Relaxed structures: Sc3Si5

One point defect at a time was put into Sc3Si5: Si vacancy (3-fold site); Si vacancy (6-fold site); H interstitial. The perfect cell has 24 atoms. Its lattice was held, and the atoms relaxed.

A neutral Si vacancy (3-fold site) in Sc3Si5 (P31m), 24-atom cell, relaxed in r2SCAN:
{"group": "R3", "cell": {"a": 10.911, "c": 11.656}, "sites": [["Sc", "9b", 0.2116, 0.451, 0.3334], ["Sc", "9b", 0.2123, 0.4542, 0.6647], ["Sc", "9b", 0.2124, 0.093, 0.3353], ["Si", "3a", 0, 0, 0.1708], ["Si", "3a", 0, 0, 0.8279], ["Si", "9b", 0.0006, 0.3373, 0.5001], ["Si", "9b", 0.0792, 0.8252, 0.8336], ["Si", "9b", 0.0845, 0.5816, 0.8326], ["Si", "9b", 0.0896, 0.8625, 0.5008]]}

A neutral Si vacancy (3-fold site) in Sc3Si5 (P31m), 24-atom cell, relaxed in PBEsol:
{"group": "R3", "cell": {"a": 10.857, "c": 11.492}, "sites": [["Sc", "9b", 0.2109, 0.4516, 0], ["Sc", "9b", 0.2116, 0.0916, 0.0015], ["Sc", "9b", 0.2121, 0.4544, 0.3319], ["Si", "3a", 0, 0, 0.4952], ["Si", "3a", 0, 0, 0.8369], ["Si", "9b", 0.0011, 0.338, 0.1668], ["Si", "9b", 0.0766, 0.8219, 0.5004], ["Si", "9b", 0.0827, 0.582, 0.4992], ["Si", "9b", 0.0874, 0.8589, 0.1674]]}

A neutral Si vacancy (6-fold site) in Sc3Si5 (P31m), 24-atom cell, relaxed in r2SCAN:
23
Lattice="3.1498 -5.4556 -3.8854 -6.2996 0 -3.8854 3.1498 5.4556 -3.8854" pbc="T T T"
Sc -1.147 -1.98 -7.75
Sc 2.246 0 -7.721
Sc -1.147 1.98 -7.75
Si 4.697 0 -5.865
Si -2.278 -4.015 -5.824
Si 0.141 -3.816 -5.838
Si -3.197 -1.81 -5.834
Si 3.146 -1.816 -5.817
Si 0.787 -1.462 -5.823
Si -1.627 0 -5.761
Si 0.787 1.462 -5.823
Si -3.197 1.81 -5.834
Si 3.146 1.816 -5.817
Si 0.141 3.816 -5.838
Si -2.278 4.015 -5.824
Sc 2.004 -3.451 -3.861
Sc -1.158 -2.058 -3.936
Sc -4.074 0 -3.915
Sc 2.237 0 -3.911
Sc -1.158 2.058 -3.936
Sc 2.004 3.451 -3.861
Si 0.747 -1.38 -1.956
Si 0.747 1.38 -1.956

A neutral Si vacancy (6-fold site) in Sc3Si5 (P31m), 24-atom cell, relaxed in PBEsol:
23
Lattice="3.1341 -5.4285 -3.8308 -6.2683 0 -3.8308 3.1341 5.4285 -3.8308" pbc="T T T"
Sc -1.144 -1.984 -7.636
Sc 2.234 0 -7.606
Sc -1.144 1.984 -7.636
Si 0.15 -3.818 -5.757
Si -3.185 -1.799 -5.752
Si 4.72 0 -5.771
Si -3.185 1.799 -5.752
Si 0.15 3.818 -5.757
Si -2.279 -4.016 -5.741
Si 3.137 -1.803 -5.733
Si 0.772 -1.443 -5.738
Si -1.588 0 -5.684
Si 0.772 1.443 -5.738
Si 3.137 1.803 -5.733
Si -2.279 4.016 -5.741
Sc -1.155 -2.059 -3.884
Sc -4.059 0 -3.868
Sc 2.235 0 -3.855
Sc -1.155 2.059 -3.884
Sc 1.993 -3.436 -3.808
Sc 1.993 3.436 -3.808
Si 0.721 -1.348 -1.936
Si 0.721 1.348 -1.936

A neutral H interstitial in Sc3Si5 (P31m), 24-atom cell, relaxed in r2SCAN:
{"group": "R3m", "cell": {"a": 10.911, "c": 11.656}, "sites": [["H", "3a", 0, 0, 0.0142], ["Sc", "9b", 0.2136, 0.4272, 0.0003], ["Sc", "9b", 0.214, 0.428, 0.3323], ["Sc", "9b", 0.2216, 0.1108, 0.0019], ["Si", "9b", 0.0832, 0.1664, 0.5], ["Si", "9b", 0.0881, 0.1762, 0.8286], ["Si", "9b", 0.0895, 0.1789, 0.1733], ["Si", "18c", 0.0009, 0.3363, 0.1668]]}

A neutral H interstitial in Sc3Si5 (P31m), 24-atom cell, relaxed in PBEsol:
{"group": "R3m", "cell": {"a": 10.857, "c": 11.492}, "sites": [["H", "3a", 0, 0, 0.0177], ["Sc", "9b", 0.2134, 0.4269, 0.0002], ["Sc", "9b", 0.2135, 0.4271, 0.3323], ["Sc", "9b", 0.2207, 0.4414, 0.6682], ["Si", "9b", 0.0826, 0.1653, 0.4999], ["Si", "9b", 0.0858, 0.1716, 0.8289], ["Si", "9b", 0.0872, 0.1744, 0.1727], ["Si", "18c", 0.0003, 0.3354, 0.1666]]}
